Relaxed crystal structures

FeTiO4 (I41md), relaxed in r2SCAN+U:
{"group": "I4_1md", "cell": {"a": 6.525, "c": 5.797}, "sites": [["Fe", "4a", 0, 0, 0], ["Ti", "4a", 0, 0, 0.4956], ["O", "8b", 0, 0.3135, 0.0101], ["O", "8b", 0, 0.305, 0.4959]]}
